Relaxed structures: amorphous Ti56La19Ga15Bi10 oxide

A learned potential made each cell by melting and quenching, and DFT then relaxed it at 0 K.

A cell of the glass, with its volume free (Bi4Ga5La7O64Ti20), relaxed in r2SCAN+rVV10:
100
Lattice="10.8787 0 0 0 10.8787 0 0 0 10.8787" pbc="T T T"
Ti 5.376 0.436 0.182
Ti 1.7 10.08 0.157
O 8.465 6.724 0.276
O 0.555 6.761 0.27
O 5.464 7.12 0.433
O 9.035 1.198 0.474
Ga 7.1 8.198 0.497
O 3.494 0.308 0.644
O 3.672 4.544 0.656
O 6.614 4.578 0.661
Ti 2.154 5.817 0.72
O 5.826 9.629 0.695
O 8.669 9.191 0.993
O 6.105 1.741 1.118
Ti 10.071 7.692 1.144
Ti 10.383 2.081 1.182
O 8.98 3.709 1.174
O 0.854 0.778 1.372
Ti 8.117 5.237 1.579
O 1.354 4.544 1.843
O 2.962 6.922 1.762
O 2.041 9.638 2.005
O 3.054 2.374 2.186
Bi 4.654 8.232 2.197
O 9.774 6.112 2.31
Ti 3.032 0.578 2.54
O 7.062 7.95 2.599
O 10.439 8.551 2.697
Ga 10.702 4.613 2.842
Ti 8.333 9.588 2.9
O 9.686 0.093 2.952
La 7.426 2.326 2.99
Ti 0.434 10.22 3.02
O 10.207 2.802 3.178
O 7.109 10.8 3.167
O 4.506 0.164 3.307
Bi 3.36 4.137 3.283
O 7.63 4.861 3.265
O 5.284 3.273 3.904
O 1.747 0.373 4.01
O 4.871 6.746 4.107
O 0.332 4.681 4.639
O 2.575 2.823 4.818
La 7.256 6.645 4.811
O 8.258 9.039 4.82
O 2.186 6.931 4.908
O 0.382 9.519 4.959
O 3.538 9.3 5.052
O 7.026 1.987 5.243
Ti 10.456 2.729 5.243
La 5.856 10.502 5.195
Ti 3.921 7.485 5.45
O 9.621 1.121 5.629
Ti 0.762 6.148 5.622
Ti 2.032 10.17 5.599
Ti 5.587 3.149 5.675
O 10.04 7.093 5.754
Ti 9.777 8.904 5.881
O 6.487 4.719 6.01
O 5.706 8.273 6.092
O 9.195 3.51 6.264
O 4.669 1.607 6.475
Ti 2.712 2.541 6.545
O 3.975 4.079 6.55
O 0.777 2.728 6.603
O 2.371 0.636 6.815
Ti 8.303 1.714 6.797
O 7.174 0.236 7.168
O 1.41 5.596 7.222
O 3.849 6.747 7.172
O 1.925 9.131 7.243
O 7.181 6.624 7.646
O 9.775 9.292 7.583
O 6.61 2.747 7.811
Ga 6.674 4.754 7.857
Ti 3.279 5.085 8.012
O 4.595 10.264 7.989
Ti 5.611 1.055 8.143
Bi 5.568 7.994 8.248
O 2.441 3.419 8.4
La 10.605 3.868 8.413
Ti 2.749 10.295 8.384
O 9.133 1.798 8.458
O 10.138 6.258 8.699
O 8.13 4.68 9.046
O 5.083 5.074 8.955
Bi 1 7.457 8.983
Ga 8.409 6.616 9.144
O 1.658 0.429 9.538
O 4.583 1.646 9.546
O 7.553 8.384 9.478
La 9.01 10.376 9.536
O 2.498 5.894 9.642
O 6.724 0.466 9.683
O 2.755 9.072 9.867
La 7.535 2.745 10.242
O 0.233 2.916 10.611
La 2.607 2.474 10.679
O 0.095 9.178 10.701
Ga 5.137 5.366 10.83

A cell of the glass, with its volume free (Bi3Ga6La7O64Ti20), relaxed in r2SCAN+rVV10:
100
Lattice="10.869 0 0 0 10.869 0 0 0 10.869" pbc="T T T"
O 10.725 1.745 0.004
O 3.734 2.816 0.131
O 10.8 6.76 0.142
O 2.751 7.668 0.095
Ti 5.584 2.191 0.23
O 1.535 4.503 0.192
La 6.702 9.329 0.159
Bi 2.488 1.033 0.503
O 7.005 0.952 0.514
Ti 8.851 1.014 0.522
O 4.234 5.708 0.608
O 8.18 5.676 0.82
Ti 6.332 5.64 0.915
Ga 3.163 4.294 1.058
O 9.058 10.228 1.051
La 10.246 3.921 1.28
O 5.855 7.391 1.337
O 0.814 8.996 1.255
Ti 3.96 7.53 1.848
O 5.424 2.194 2.128
O 3.966 9.29 2.064
O 9.035 1.972 2.228
Ti 0.201 7.109 2.191
O 9.304 7.801 2.155
O 2.172 7.123 2.479
O 7.037 9.5 2.483
O 2.864 0.823 2.607
O 6.012 4.929 2.61
O 0.118 5.442 2.808
Ti 8.802 9.377 2.802
O 0.679 2.43 2.925
O 3.203 3.838 2.856
La 1.785 9.622 3.447
O 10.324 10.519 3.428
La 5.275 10.819 3.384
Ti 10.165 1.443 3.541
Ti 5.196 3.363 3.567
O 4.401 7.047 3.663
Ti 2.337 2.283 4.041
O 0.282 7.766 4.048
O 6.754 3.092 4.418
La 2.373 5.713 4.397
Bi 6.167 6.174 4.458
O 7.577 0.067 4.568
O 8.688 8.483 4.642
O 4.187 2.079 4.66
O 3.665 9.938 4.932
O 1.701 0.817 5.033
O 9.466 2.167 5.102
O 4.703 4.702 5.055
O 1.736 3.52 5.246
O 5.966 8.844 5.207
Ga 7.666 1.781 5.259
Ti 9.944 7.102 5.348
O 8.961 5.635 5.355
Ti 7.588 9.413 5.72
O 2.781 7.435 5.972
O 0.561 6.06 6.107
Ga 4.399 8.304 6.066
La 10.38 3.978 6.344
Ti 2.85 10.861 6.326
O 6.519 1.485 6.656
O 1.495 9.699 6.906
La 4.657 3.168 7.035
O 5.355 6.9 7.014
O 10.292 8.091 6.97
Ga 1.304 7.664 7.061
O 7.796 7.935 7.157
O 8.457 10.39 7.186
O 4.016 9.514 7.405
O 3.512 1.091 7.629
O 6.508 4.602 7.691
O 8.617 2.754 7.949
Ti 6.871 6.419 7.981
O 0.397 1.342 8.063
Ti 7.314 0.961 8.248
Ti 9.126 8.952 8.178
O 2.924 4.495 8.488
Ga 0.95 10.549 8.474
O 0.082 3.964 8.718
O 1.459 6.926 8.78
O 6.211 10.535 8.809
O 8.531 5.552 8.878
Ti 4.288 10.309 9.027
O 6.254 2.29 9.109
Ti 10.103 2.188 9.163
Ti 7.554 3.832 9.202
O 10.711 9.282 9.222
Ti 1.446 5.017 9.268
Bi 4.037 6.782 9.376
O 8.84 0.68 9.454
O 6.228 6.524 9.694
O 8.405 8.236 9.742
O 2.293 10.086 9.689
O 4.713 8.792 9.862
O 8.764 3.171 10.446
Ga 9.051 6.613 10.363
Ti 1.158 8.368 10.506
O 4.521 0.52 10.675
O 6.262 3.963 10.802

A cell of the glass, with its volume free (Bi4Ga5La7O64Ti20), relaxed in r2SCAN+rVV10:
100
Lattice="10.7577 0 0 0 10.7577 0 0 0 10.7577" pbc="T T T"
O 4.456 4.619 0.027
O 6.117 2.697 0.197
O 8.971 6.435 0.289
O 7.4 0.131 0.392
O 4.068 0.402 0.424
La 9.174 3.629 0.479
Ti 3.798 9.214 0.52
O 10.181 9.72 0.573
Ga 3.257 5.855 0.731
Ti 1.81 3.22 0.773
O 6.872 4.942 0.987
O 0.582 7.574 1.072
O 3.651 7.516 1.345
Ga 6.446 9.612 1.37
Ti 8.991 0.396 1.55
O 2.17 10.147 1.469
Ti 5.439 3.538 1.642
O 6.733 7.806 1.624
O 0.681 2.217 1.687
O 2.055 4.822 1.808
O 3.617 2.665 2.01
Ti 7.819 6.375 1.972
Ti 0.708 9.218 1.974
Ti 3.493 0.726 2.342
O 4.769 9.698 2.275
O 9.066 1.938 2.423
O 9.209 4.956 2.451
O 4.518 5.076 2.619
O 7.69 10.213 2.784
O 9.147 7.663 2.9
O 10.298 10.548 2.927
O 6.407 2.929 3.049
Bi 0.212 6.23 3.086
O 1.961 0.942 3.407
Ti 0.171 1.544 3.447
La 4.977 7.377 3.448
O 6.929 5.995 3.509
O 1.167 8.419 3.516
Ti 3.14 4.292 3.558
O 4.387 0.941 3.906
Ti 8.505 8.972 4.1
O 2.594 5.852 4.328
Bi 6.434 1.076 4.409
O 1.447 3.351 4.358
La 7.958 4.213 4.488
O 9.9 2.489 4.759
O 6.964 8.406 4.851
O 4.127 3.534 4.955
O 10.111 5.364 4.994
Ga 0.895 9.167 5.195
O 0.472 0.262 5.366
O 9.772 8.632 5.357
O 2.727 9.64 5.558
La 2.753 1.32 5.697
O 4.317 7.252 5.683
O 8.097 10.543 5.668
Ti 0.309 3.836 5.756
O 1.072 7.471 6.021
O 6.615 2.66 6.093
Ti 2.603 6.489 6.149
O 5.337 10.401 6.138
O 6.5 5.18 6.463
Bi 9.715 1.103 6.636
Ti 5.026 3.733 6.571
Ti 6.882 9.426 6.561
O 9.176 3.919 6.843
O 1.27 5.137 6.845
La 9.742 6.754 6.941
O 0.899 2.522 7.036
Ti 3.799 9.326 6.987
O 3.921 5.253 7.235
Ga 5.409 6.525 7.168
O 3.933 2.502 7.415
O 7.782 7.949 7.473
O 5.421 8.375 7.636
O 2.879 7.774 7.661
Ti 7.701 3.424 7.836
O 3.226 10.676 8.028
O 6.948 10.241 8.416
O 5.838 3.614 8.487
Bi 2.258 3.999 8.54
O 10.065 10.545 8.487
O 7.976 1.767 8.557
O 0.033 7.522 8.994
Ti 6.732 8.304 9.141
O 6.064 6.458 9.152
Ga 1.882 7.511 9.163
La 5.154 1.276 9.292
O 8.021 4.462 9.309
Ti 8.517 0.09 9.474
La 1.274 0.304 9.834
O 2.394 5.933 9.841
O 8.323 8.796 9.916
Ti 6.162 4.785 9.957
O 2.429 9.017 10.031
O 2.577 2.237 10.124
O 0.592 3.901 10.336
O 5.44 9.049 10.365
O 9.53 1.268 10.639
Ti 9.894 7.846 10.597

A cell of the glass, with its volume free (Bi3Ga6La7O66Ti21), relaxed in r2SCAN+rVV10:
103
Lattice="10.8382 0 0 0 10.8382 0 0 0 10.8382" pbc="T T T"
O 8.572 3.099 0.241
O 4.782 7.278 0.219
O 3.207 9.333 0.266
O 5.904 2.339 0.577
O 9.51 8.34 0.737
O 1.212 2.547 0.821
O 10.467 5.568 0.805
Ti 5.921 0.58 1.326
Ti 2.983 2.24 1.312
O 7.272 7.193 1.327
Ga 7.156 3.617 1.365
La 0.721 9.246 1.375
O 7.685 9.972 1.429
O 5.397 9.459 1.49
O 10.157 0.496 1.58
O 3.701 3.86 1.614
Ti 9.192 6.726 1.658
O 2.562 6.792 1.683
Ti 3.767 8.332 1.746
O 4.227 0.867 1.979
O 8.482 5.001 2.292
O 7.316 1.329 2.447
Ti 6.81 8.553 2.581
Ti 8.863 0.004 2.729
O 10.783 7.189 2.761
Bi 0.247 2.844 2.915
O 2.552 9.076 2.898
O 2.226 2.015 3.142
O 6.527 3.703 3.113
O 1.304 4.685 3.331
Ti 1.673 6.387 3.32
O 5.122 7.971 3.258
O 8.313 7.365 3.409
O 10.028 9.617 3.689
Ti 7.775 5.278 3.971
O 7.152 9.759 4.005
La 4.185 3.892 4.084
La 3.369 0.063 4.209
O 8.945 1.166 4.199
Ti 7.198 2.134 4.213
O 3.347 6.159 4.184
O 5.372 1.759 4.291
O 6.102 5.806 4.378
Ti 9.886 7.599 4.553
O 8.189 3.648 4.889
Ti 4.808 7.059 4.895
O 0.957 7.231 5.025
O 0.062 2.597 5.238
O 9.108 5.981 5.273
O 1.412 0.378 5.466
Bi 10.119 10.773 5.709
O 3.346 2.113 5.765
O 3.65 8.376 5.761
Ga 6.546 9.78 5.791
O 4.935 10.659 5.936
O 9.542 8.525 6.022
O 7.062 1.521 6.132
O 5.439 3.576 6.229
O 6.147 7.996 6.216
Ti 5.218 1.664 6.317
Ti 1.593 2.214 6.292
Ga 1.965 8.028 6.332
Bi 9.581 3.892 6.531
O 4.659 5.92 6.505
O 1.596 4.166 6.584
O 7.627 10.145 7.251
Ga 4.613 7.58 7.532
O 1.254 9.282 7.454
O 9.329 1.759 7.604
Ti 5.653 4.75 7.589
La 8.135 7.33 7.566
O 7.55 4.812 7.698
Ti 1.48 5.519 7.745
O 2.676 6.915 7.762
O 10.703 6.379 7.857
O 1.309 1.701 7.988
Ti 7.814 0.963 8.103
O 4.809 1.313 8.109
O 4.361 9.069 8.608
O 5.781 6.499 8.655
La 2.807 0.079 8.767
O 6.984 2.575 8.903
O 9.375 8.783 8.915
O 4.613 3.991 8.986
Ti 0.308 8.744 8.974
O 9.857 4.053 9.146
O 1.469 4.935 9.458
Ti 8.049 4.145 9.605
O 8.487 0.334 9.741
Ti 5.161 2.316 9.652
O 8.573 6.137 9.828
Ti 10.514 5.794 9.904
O 6.855 8.541 9.876
O 0.696 10.271 9.943
La 10.442 1.792 10.069
O 0.784 7.468 10.148
O 5.571 0.139 10.31
O 3.43 1.857 10.328
Ti 5.105 9.185 10.278
Ga 6.575 6.682 10.481
Ga 8.39 9.443 10.479
La 3.403 5.412 10.72
O 6.583 4.812 10.793

A cell of the glass, with its volume free (Bi4Ga5La7O64Ti20), relaxed in r2SCAN+rVV10:
100
Lattice="10.8891 0 0 0 10.8891 0 0 0 10.8891" pbc="T T T"
La 3.271 10.589 0.047
O 9.001 10.645 0.041
O 8.96 8.144 0.067
Ti 7.59 9.468 0.144
Ti 1.051 2.163 0.431
O 1.696 6.254 0.545
O 4.162 5.143 0.562
La 0.387 8.298 0.631
Ga 8.882 1.513 0.824
La 6.257 3.657 1.02
O 6.978 1.264 1.133
O 8.633 3.408 1.106
Ti 2.511 4.747 1.148
O 1.034 0.49 1.333
Bi 4.741 7.112 1.344
O 8.013 5.941 1.39
O 2.652 8.909 1.614
O 6.417 9.573 1.555
O 2.528 2.671 1.787
O 0.414 3.831 1.849
Ti 9.691 4.924 1.765
O 4.207 0.084 2.297
O 10.602 6.539 2.271
Ti 6.165 0.341 2.442
O 9.421 0.998 2.538
O 5.811 5.601 2.504
O 10.517 9.248 2.543
Ti 0.08 0.092 2.934
Ga 3.619 1.693 2.919
O 5.364 2.348 2.933
O 2.811 4.858 2.997
Ti 7.406 6.216 3.308
O 3.814 7.246 3.284
Ti 2.9 9.086 3.444
Ti 1.329 3.34 3.531
O 8.876 5.129 3.646
O 7.892 7.926 3.595
O 7.092 0.155 3.977
O 0.387 1.928 3.992
Bi 10.242 7.657 4.035
O 1.693 10.428 3.991
Ti 2.599 6.191 4.293
O 1.657 7.806 4.279
O 2.891 2.454 4.422
Bi 5.231 3.847 4.614
O 4.354 9.429 4.605
O 1.007 4.808 4.657
Bi 8.768 1.448 4.832
O 7.322 3.26 4.835
O 10.065 10.377 4.771
O 6.629 5.783 4.967
La 7.209 9.17 5.571
Ti 8.05 4.766 5.753
O 3.498 5.744 5.774
Ti 0.668 10.63 5.902
O 4.899 2.231 6.035
O 8.718 6.61 6.047
Ga 3.818 9.63 6.334
O 2.581 0.151 6.369
Ti 3.076 2.007 6.388
O 9.699 3.974 6.364
O 7.856 0.371 6.583
Ti 0.517 4.632 6.55
O 0.373 6.432 6.702
O 2.014 3.385 6.808
O 10.826 1.006 6.858
O 0.367 9.201 7.065
O 3.043 8.182 7.157
O 7.141 4.24 7.317
O 5.437 9.747 7.255
Ga 3.687 6.299 7.527
Ti 9.556 7.251 7.513
O 8.59 8.797 7.55
La 6.128 1.275 7.928
O 5.473 6.884 7.935
O 3.741 1.673 8.145
Ti 1.488 8.255 8.261
O 4.286 4.525 8.395
O 0.314 4.458 8.482
Ga 6.051 5.181 8.47
La 9.422 10.855 8.484
O 8.601 6.247 8.683
O 2.325 6.455 8.785
Ti 5.708 8.603 8.889
O 8.017 1.77 9.048
La 9.045 3.748 9.05
O 0.059 7.325 9.144
Ti 3.45 3.008 9.362
O 6.795 10.097 9.465
O 1.588 9.411 9.619
Ti 0.918 5.626 9.72
O 4.284 8.827 9.802
O 6.955 4.918 10.041
O 2.183 1.556 10.073
O 4.802 2.494 10.341
O 6.645 7.681 10.334
O 1.93 3.944 10.389
O 10.332 2.055 10.502
Ti 8.182 6.534 10.522
O 10.018 5.448 10.759

A cell of the glass, with its volume free (Bi4Ga6La6O64Ti20), relaxed in r2SCAN+rVV10:
100
Lattice="10.7972 0 0 0 10.7972 0 0 0 10.7972" pbc="T T T"
Ti 4.676 0.02 0.031
Ti 7.145 2.277 0.002
O 10.565 9.835 0.027
Ga 5.392 5.301 0.147
Bi 1.393 0.641 0.432
O 10.356 5.125 0.395
O 3.401 1.721 0.484
O 8.609 7.506 0.569
La 3.082 7.776 0.586
Ga 8.495 5.502 0.723
O 6.083 1.045 0.819
O 8.133 3.612 0.847
O 5.511 7.296 0.844
O 8.804 1.229 0.949
Ti 8.911 10.214 0.874
O 7.282 9.309 1.436
O 2.113 5.884 1.738
O 4.518 9.97 1.838
O 4.921 4.964 1.95
O 0.461 2.333 2.092
Ti 9.5 2.676 2.134
Ti 0.294 5.495 2.124
O 1.785 9.897 2.146
O 7.582 6.076 2.341
Bi 4.664 2.737 2.44
O 10.364 7.041 2.372
Ti 8.505 7.925 2.539
O 9.498 9.537 2.506
O 9.629 4.435 2.784
Ti 5.739 6.519 2.848
Ti 6.161 9.832 2.932
O 3.972 7.235 3.053
Ga 3.283 10.131 3.259
Ti 2.969 5.539 3.431
O 6.713 8.138 3.5
O 7.128 0.344 3.588
O 9.133 2.089 3.809
O 6.314 2.968 3.761
O 1.133 4.918 3.83
O 3.375 1.11 3.93
O 3.514 3.833 3.923
Bi 0.595 8.918 3.932
O 9.114 7.607 4.422
La 1.231 2.23 4.46
O 5.709 5.804 4.516
O 5 9.872 4.45
Bi 8.343 5.242 4.58
Ti 7.485 1.841 4.659
O 2.609 9.278 4.778
O 0.137 10.763 4.942
O 2.709 6.263 5.116
Ti 4.209 0.421 5.653
O 7.637 3.495 5.736
La 4.354 7.805 5.72
Ti 1.05 5.388 5.78
O 10.13 4.83 5.856
O 5.647 1.428 5.955
La 5.241 3.901 6.005
O 0.456 7.423 6.09
O 1.923 3.756 6.159
O 8.255 1.143 6.315
Ti 9.309 7.787 6.295
Ti 9.867 0.299 6.455
O 8.736 9.469 6.462
O 0.106 1.999 6.649
O 7.958 6.579 6.559
O 2.823 1.164 6.671
O 4.407 9.973 7.103
O 4.631 5.788 7.156
La 8.955 3.171 7.698
O 1.418 5.717 7.69
Ti 1.543 2.715 7.767
O 6.785 4.447 7.942
O 3.088 7.615 7.878
Ti 1.2 7.74 7.92
O 1.469 9.619 7.881
La 6.742 10.559 8.063
O 10.046 7.971 8.199
Ti 2.892 10.672 8.226
O 9.89 0.276 8.266
Ti 3.307 5.772 8.312
Ti 7.516 5.988 8.342
O 3.271 3.665 8.434
O 9.206 5.385 8.738
O 6.832 7.777 8.691
O 0.414 3.61 8.855
O 1.934 1.329 8.988
O 4.686 0.946 9.077
O 7.521 1.802 9.141
Ga 9.85 9.492 9.16
Ga 0.157 5.447 9.426
Ga 4.035 2.598 9.719
O 1.216 7.016 9.735
O 8.124 9.706 9.916
O 3.896 5.884 10.035
O 5.566 9.484 10.089
O 2.923 10.021 10.219
O 7.06 5.853 10.307
O 5.535 3.435 10.53
Ti 6.912 8.045 10.526
